Relaxed structures from a DFT study of a neutral C atom on Si's site in H-covered Si(001)-2×1, strained by +1.5% in its plane

They can include metastable forms and reference structures, such as a clean host or a free molecule. Learned potentials proposed many of the starting structures, and made any amorphous part.

A slab (CH48Si223), relaxed in r2SCAN+rVV10 with the first 64 atoms held:
272
Lattice="15.6054 0 0 0 15.6054 0 0 0 32.5" pbc="T T F"
H 1.144 1.951 6
H 2.758 1.951 6
H 5.045 1.951 6
H 6.659 1.951 6
H 8.946 1.951 6
H 10.56 1.951 6
H 12.848 1.951 6
H 14.462 1.951 6
H 1.144 5.852 6
H 2.758 5.852 6
H 5.045 5.852 6
H 6.659 5.852 6
H 8.946 5.852 6
H 10.56 5.852 6
H 12.848 5.852 6
H 14.462 5.852 6
H 1.144 9.753 6
H 2.758 9.753 6
H 5.045 9.753 6
H 6.659 9.753 6
H 8.946 9.753 6
H 10.56 9.753 6
H 12.848 9.753 6
H 14.462 9.753 6
H 1.144 13.655 6
H 2.758 13.655 6
H 5.045 13.655 6
H 6.659 13.655 6
H 8.946 13.655 6
H 10.56 13.655 6
H 12.848 13.655 6
H 14.462 13.655 6
Si 0 1.951 6.955
Si 3.901 1.951 6.955
Si 7.803 1.951 6.955
Si 11.704 1.951 6.955
Si 0 5.852 6.955
Si 3.901 5.852 6.955
Si 7.803 5.852 6.955
Si 11.704 5.852 6.955
Si 0 9.753 6.955
Si 3.901 9.753 6.955
Si 7.803 9.753 6.955
Si 11.704 9.753 6.955
Si 0 13.655 6.955
Si 3.901 13.655 6.955
Si 7.803 13.655 6.955
Si 11.704 13.655 6.955
Si 0 0 8.3
Si 3.901 0 8.3
Si 7.803 0 8.3
Si 11.704 0 8.3
Si 0 3.901 8.3
Si 3.901 3.901 8.3
Si 7.803 3.901 8.3
Si 11.704 3.901 8.3
Si 0 7.803 8.3
Si 3.901 7.803 8.3
Si 7.803 7.803 8.3
Si 11.704 7.803 8.3
Si 0 11.704 8.3
Si 3.901 11.704 8.3
Si 7.803 11.704 8.3
Si 11.704 11.704 8.3
Si 1.954 0.008 9.645
Si 5.851 0.002 9.643
Si 9.754 0.002 9.637
Si 1.952 3.903 9.639
Si 5.852 3.902 9.643
Si 9.753 3.902 9.636
Si 13.653 3.903 9.646
Si 1.952 7.801 9.639
Si 5.852 7.802 9.643
Si 9.753 7.802 9.636
Si 13.653 7.801 9.646
Si 1.954 11.696 9.645
Si 5.851 11.702 9.643
Si 9.754 11.702 9.637
Si 13.651 0.007 9.65
Si 13.651 11.697 9.65
Si 1.962 1.964 10.993
Si 5.852 1.953 10.988
Si 9.753 1.954 10.976
Si 13.643 1.962 11.003
Si 1.955 5.852 10.98
Si 5.855 5.852 10.988
Si 9.751 5.852 10.975
Si 13.65 5.852 10.992
Si 1.962 9.741 10.993
Si 13.643 9.742 11.003
Si 5.852 9.751 10.988
Si 9.753 9.751 10.976
Si 1.951 13.655 10.974
Si 5.852 13.655 10.984
Si 9.754 13.655 10.971
Si 13.654 13.655 10.986
Si 7.81 1.95 12.318
Si 0.006 1.957 12.325
Si 11.677 1.972 12.349
Si 0.007 5.852 12.32
Si 3.902 5.852 12.329
Si 7.811 5.852 12.325
Si 11.689 5.852 12.329
Si 0.006 9.747 12.325
Si 11.677 9.732 12.349
Si 7.81 9.754 12.318
Si 0.007 13.655 12.32
Si 3.895 13.655 12.319
Si 7.811 13.654 12.316
Si 11.695 13.655 12.32
Si 3.914 1.974 12.351
Si 3.914 9.73 12.351
Si 0.01 0.002 13.66
Si 3.893 0.003 13.661
Si 7.814 -0.001 13.656
Si 11.69 0.002 13.662
Si 0.009 3.908 13.666
Si 3.927 3.936 13.71
Si 7.813 3.897 13.661
Si 11.659 3.933 13.707
Si 0.009 7.796 13.666
Si 3.927 7.769 13.71
Si 7.813 7.807 13.661
Si 11.659 7.772 13.707
Si 0.01 11.702 13.66
Si 3.893 11.702 13.661
Si 7.814 11.705 13.656
Si 11.69 11.702 13.662
Si 1.951 0.002 15.022
Si 5.855 0.001 14.973
Si 9.751 0 15.023
Si 13.653 0.002 14.976
Si 1.956 3.907 15.026
Si 5.91 3.949 15.047
Si 13.647 3.908 14.982
Si 1.956 7.797 15.026
Si 5.91 7.754 15.047
Si 13.647 7.796 14.982
Si 1.951 11.702 15.021
Si 5.855 11.703 14.973
Si 9.751 11.704 15.023
Si 13.653 11.702 14.976
Si 9.698 3.943 15.088
Si 9.698 7.761 15.088
Si 5.861 1.954 16.298
Si 13.651 1.954 16.306
Si 13.604 5.852 16.314
Si 5.861 9.749 16.298
Si 13.651 9.75 16.306
Si 5.852 13.655 16.299
Si 13.652 13.655 16.303
Si 1.953 1.954 16.371
Si 9.748 1.954 16.369
Si 1.989 5.852 16.373
Si 1.953 9.75 16.371
Si 9.748 9.75 16.369
Si 1.95 13.655 16.368
Si 9.751 13.655 16.371
Si 6.133 5.852 16.5
Si 9.473 5.852 16.548
Si 3.943 1.958 17.671
Si 7.768 2.048 17.667
Si 11.735 1.959 17.679
Si 15.569 1.954 17.676
Si 4.027 5.852 17.67
C 7.772 5.852 17.669
Si 11.64 5.852 17.68
Si 15.564 5.852 17.671
Si 3.943 9.745 17.671
Si 7.768 9.656 17.667
Si 11.735 9.745 17.679
Si 15.569 9.75 17.676
Si 3.937 13.655 17.671
Si 7.764 13.655 17.67
Si 11.738 13.654 17.677
Si 15.568 13.655 17.674
Si 7.767 4.186 18.816
Si 7.767 7.519 18.816
Si 3.953 0.004 19.006
Si 7.752 0.045 18.996
Si 11.754 0.003 19.015
Si 15.555 0.001 19.013
Si 3.951 3.913 19.009
Si 11.753 3.912 19.02
Si 15.555 3.907 19.013
Si 3.951 7.791 19.008
Si 11.753 7.792 19.02
Si 15.555 7.797 19.013
Si 3.953 11.7 19.006
Si 7.752 11.659 18.996
Si 11.754 11.701 19.015
Si 15.555 11.703 19.013
Si 1.953 0.002 20.242
Si 9.744 0.006 20.233
Si 1.95 3.909 20.241
Si 9.712 3.959 20.175
Si 9.712 7.745 20.175
Si 1.95 7.795 20.241
Si 1.953 11.701 20.242
Si 9.744 11.698 20.233
Si 5.859 0.009 20.439
Si 5.899 3.966 20.371
Si 5.899 7.738 20.37
Si 5.859 11.695 20.439
Si 13.657 0 20.46
Si 13.658 3.909 20.459
Si 13.658 7.795 20.459
Si 13.657 11.704 20.46
Si 1.947 1.958 21.536
Si 9.708 1.988 21.483
Si 9.76 5.852 21.546
Si 1.947 9.746 21.535
Si 9.708 9.716 21.483
Si 1.957 13.655 21.54
Si 9.745 13.655 21.532
Si 1.95 5.852 21.551
Si 5.881 1.992 21.768
Si 13.654 1.956 21.834
Si 5.849 5.852 21.824
Si 5.881 9.712 21.768
Si 13.654 9.748 21.834
Si 5.861 13.655 21.815
Si 13.662 13.655 21.845
Si 13.66 5.852 21.851
Si 0.126 1.954 23.043
Si 3.802 1.976 22.993
Si 7.917 1.964 23.015
Si 11.55 1.976 22.983
Si 3.784 5.852 23.038
Si 7.921 5.852 23.031
Si 11.582 5.852 23.048
Si 0.126 9.75 23.043
Si 3.802 9.728 22.993
Si 7.917 9.739 23.014
Si 11.55 9.728 22.983
Si 0.14 13.655 23.049
Si 3.797 13.655 23.021
Si 7.92 13.655 23.028
Si 11.575 13.655 23.028
Si 0.129 5.852 23.055
Si 0.78 0.007 24.231
Si 3.197 0.017 24.201
Si 8.534 0.01 24.209
Si 10.942 0.02 24.191
Si 0.759 3.899 24.244
Si 3.171 3.898 24.228
Si 8.538 3.904 24.229
Si 10.949 3.899 24.229
Si 0.759 7.805 24.244
Si 3.171 7.806 24.228
Si 8.539 7.8 24.229
Si 10.949 7.805 24.229
Si 0.78 11.697 24.231
Si 3.197 11.687 24.201
Si 8.534 11.694 24.208
Si 10.942 11.683 24.191
H 0.29 0.009 25.642
H 3.722 0.03 25.6
H 8.025 0.025 25.612
H 11.469 0.063 25.588
H 0.252 3.894 25.649
H 3.699 3.883 25.625
H 8.016 3.894 25.628
H 11.473 3.869 25.627
H 0.252 7.81 25.649
H 3.699 7.821 25.625
H 8.016 7.81 25.628
H 11.474 7.835 25.627
H 11.469 11.641 25.588
H 0.291 11.695 25.642
H 3.722 11.674 25.6
H 8.025 11.678 25.612

A slab (CH48Si223), relaxed in r2SCAN+rVV10 with the first 64 atoms held:
272
Lattice="15.6054 0 0 0 15.6054 0 0 0 32.5" pbc="T T F"
H 1.144 1.951 6
H 2.758 1.951 6
H 5.045 1.951 6
H 6.659 1.951 6
H 8.946 1.951 6
H 10.56 1.951 6
H 12.848 1.951 6
H 14.462 1.951 6
H 1.144 5.852 6
H 2.758 5.852 6
H 5.045 5.852 6
H 6.659 5.852 6
H 8.946 5.852 6
H 10.56 5.852 6
H 12.848 5.852 6
H 14.462 5.852 6
H 1.144 9.753 6
H 2.758 9.753 6
H 5.045 9.753 6
H 6.659 9.753 6
H 8.946 9.753 6
H 10.56 9.753 6
H 12.848 9.753 6
H 14.462 9.753 6
H 1.144 13.655 6
H 2.758 13.655 6
H 5.045 13.655 6
H 6.659 13.655 6
H 8.946 13.655 6
H 10.56 13.655 6
H 12.848 13.655 6
H 14.462 13.655 6
Si 0 1.951 6.955
Si 3.901 1.951 6.955
Si 7.803 1.951 6.955
Si 11.704 1.951 6.955
Si 0 5.852 6.955
Si 3.901 5.852 6.955
Si 7.803 5.852 6.955
Si 11.704 5.852 6.955
Si 0 9.753 6.955
Si 3.901 9.753 6.955
Si 7.803 9.753 6.955
Si 11.704 9.753 6.955
Si 0 13.655 6.955
Si 3.901 13.655 6.955
Si 7.803 13.655 6.955
Si 11.704 13.655 6.955
Si 0 0 8.3
Si 3.901 0 8.3
Si 7.803 0 8.3
Si 11.704 0 8.3
Si 0 3.901 8.3
Si 3.901 3.901 8.3
Si 7.803 3.901 8.3
Si 11.704 3.901 8.3
Si 0 7.803 8.3
Si 3.901 7.803 8.3
Si 7.803 7.803 8.3
Si 11.704 7.803 8.3
Si 0 11.704 8.3
Si 3.901 11.704 8.3
Si 7.803 11.704 8.3
Si 11.704 11.704 8.3
Si 1.951 0 9.634
Si 5.855 0 9.642
Si 9.751 0 9.635
Si 13.654 0 9.64
Si 1.951 3.902 9.632
Si 13.655 3.901 9.638
Si 1.95 7.803 9.63
Si 5.849 7.803 9.639
Si 9.756 7.803 9.632
Si 13.655 7.803 9.637
Si 1.951 11.704 9.632
Si 13.655 11.704 9.638
Si 5.871 3.93 9.667
Si 9.734 3.931 9.66
Si 5.871 11.675 9.666
Si 9.734 11.674 9.66
Si 1.953 1.952 10.968
Si 5.856 1.96 10.978
Si 9.75 1.96 10.965
Si 13.653 1.952 10.98
Si 1.953 5.854 10.965
Si 5.893 5.901 11.036
Si 9.711 5.902 11.025
Si 13.653 5.853 10.977
Si 5.893 9.704 11.036
Si 9.711 9.703 11.025
Si 1.953 9.752 10.965
Si 13.653 9.752 10.977
Si 5.856 13.646 10.978
Si 9.75 13.645 10.965
Si 1.952 13.654 10.968
Si 13.653 13.654 10.98
Si 0.008 1.951 12.311
Si 3.898 1.954 12.31
Si 7.81 1.997 12.309
Si 11.693 1.954 12.31
Si 0.008 5.852 12.306
Si 3.9 5.859 12.304
Si 11.692 5.859 12.302
Si 3.9 9.746 12.304
Si 11.693 9.747 12.302
Si 0.008 9.753 12.306
Si 7.81 13.608 12.309
Si 0.007 13.654 12.311
Si 3.898 13.651 12.31
Si 11.693 13.651 12.31
Si 7.81 6.127 12.486
Si 7.81 9.477 12.486
Si 0.011 0 13.648
Si 3.894 0 13.645
Si 7.814 0 13.636
Si 11.69 0 13.646
Si 0.011 3.903 13.647
Si 3.899 3.908 13.645
Si 11.685 3.908 13.645
Si 7.813 3.996 13.643
Si 0.011 7.802 13.642
Si 3.992 7.803 13.638
C 7.81 7.802 13.63
Si 11.599 7.803 13.635
Si 7.813 11.609 13.643
Si 0.011 11.702 13.647
Si 3.899 11.698 13.645
Si 11.685 11.698 13.645
Si 6.138 7.803 14.765
Si 9.47 7.803 14.8
Si 13.61 7.803 14.945
Si 1.953 0 15.007
Si 5.858 0 14.956
Si 9.748 0 15.004
Si 13.652 0 14.96
Si 1.956 3.904 15.004
Si 5.863 3.904 14.96
Si 9.742 3.904 15.006
Si 13.65 3.904 14.957
Si 1.998 7.803 14.991
Si 1.956 11.701 15.004
Si 5.863 11.701 14.96
Si 9.742 11.701 15.006
Si 13.65 11.701 14.957
Si 5.911 5.899 16.213
Si 5.911 9.707 16.213
Si 5.859 1.951 16.284
Si 13.652 1.953 16.287
Si 1.96 5.861 16.345
Si 9.691 5.9 16.275
Si 13.646 5.86 16.278
Si 1.959 9.745 16.345
Si 9.691 9.706 16.275
Si 13.646 9.745 16.278
Si 5.859 13.655 16.284
Si 13.652 13.652 16.287
Si 1.954 1.953 16.354
Si 9.746 1.951 16.352
Si 1.954 13.652 16.354
Si 9.746 13.654 16.352
Si 3.975 5.887 17.604
Si 11.698 5.887 17.603
Si 15.57 5.861 17.647
Si 3.975 9.718 17.604
Si 11.698 9.718 17.603
Si 15.569 9.745 17.647
Si 7.767 1.95 17.665
Si 3.944 1.953 17.655
Si 11.733 1.953 17.654
Si 15.57 1.953 17.657
Si 7.765 5.85 17.655
Si 7.765 9.755 17.655
Si 3.944 13.652 17.655
Si 7.766 13.656 17.665
Si 11.733 13.652 17.654
Si 15.57 13.652 17.657
Si 3.957 0 18.996
Si 7.752 0 19.006
Si 11.749 0 18.995
Si 15.556 0 18.995
Si 3.976 3.926 18.963
Si 7.752 3.903 19
Si 11.728 3.927 18.961
Si 15.557 3.91 18.988
Si 3.963 7.803 18.988
Si 7.752 7.803 18.996
Si 11.741 7.803 18.985
Si 15.556 7.803 18.996
Si 3.976 11.679 18.963
Si 7.752 11.702 19
Si 11.728 11.678 18.961
Si 15.557 11.695 18.988
Si 1.955 0 20.225
Si 9.754 0 20.237
Si 1.967 3.918 20.203
Si 9.751 3.906 20.231
Si 1.958 7.803 20.221
Si 9.749 7.803 20.234
Si 1.967 11.687 20.203
Si 9.751 11.699 20.231
Si 5.852 0 20.448
Si 13.651 0 20.434
Si 5.852 3.907 20.441
Si 13.639 3.918 20.413
Si 5.855 7.803 20.444
Si 13.647 7.803 20.43
Si 5.852 11.699 20.441
Si 13.639 11.687 20.413
Si 1.962 1.963 21.509
Si 9.755 1.955 21.532
Si 1.957 5.854 21.524
Si 9.752 5.854 21.537
Si 1.957 9.751 21.524
Si 9.752 9.752 21.537
Si 1.962 13.642 21.509
Si 9.755 13.651 21.532
Si 5.851 1.955 21.826
Si 13.646 1.962 21.801
Si 5.853 5.854 21.83
Si 13.649 5.854 21.815
Si 5.853 9.752 21.83
Si 13.649 9.751 21.815
Si 13.646 13.643 21.801
Si 5.851 13.651 21.826
Si 0.122 1.963 22.995
Si 3.775 1.954 23.024
Si 7.927 1.954 23.029
Si 11.584 1.954 23.025
Si 0.122 5.853 23.013
Si 3.777 5.853 23.03
Si 7.926 5.853 23.036
Si 11.582 5.853 23.03
Si 0.122 9.753 23.013
Si 3.777 9.753 23.03
Si 7.926 9.753 23.036
Si 11.582 9.752 23.03
Si 0.122 13.643 22.995
Si 3.775 13.651 23.024
Si 7.927 13.651 23.029
Si 11.584 13.651 23.026
Si 0.73 0 24.184
Si 3.142 0 24.209
Si 8.552 0 24.222
Si 10.965 0 24.219
Si 0.738 3.902 24.212
Si 3.15 3.902 24.224
Si 8.55 3.901 24.231
Si 10.962 3.902 24.228
Si 0.738 7.803 24.214
Si 3.15 7.803 24.226
Si 8.55 7.803 24.233
Si 10.962 7.803 24.23
Si 0.738 11.703 24.212
Si 3.15 11.703 24.224
Si 8.55 11.704 24.231
Si 10.962 11.703 24.228
H 0.203 0 25.581
H 3.642 0 25.617
H 8.039 0 25.625
H 11.48 0 25.621
H 0.212 3.896 25.61
H 3.661 3.9 25.627
H 8.035 3.899 25.633
H 11.481 3.901 25.628
H 0.215 7.803 25.613
H 3.66 7.803 25.629
H 8.036 7.802 25.636
H 11.481 7.803 25.63
H 0.212 11.709 25.61
H 3.661 11.706 25.627
H 8.035 11.706 25.633
H 11.481 11.704 25.628
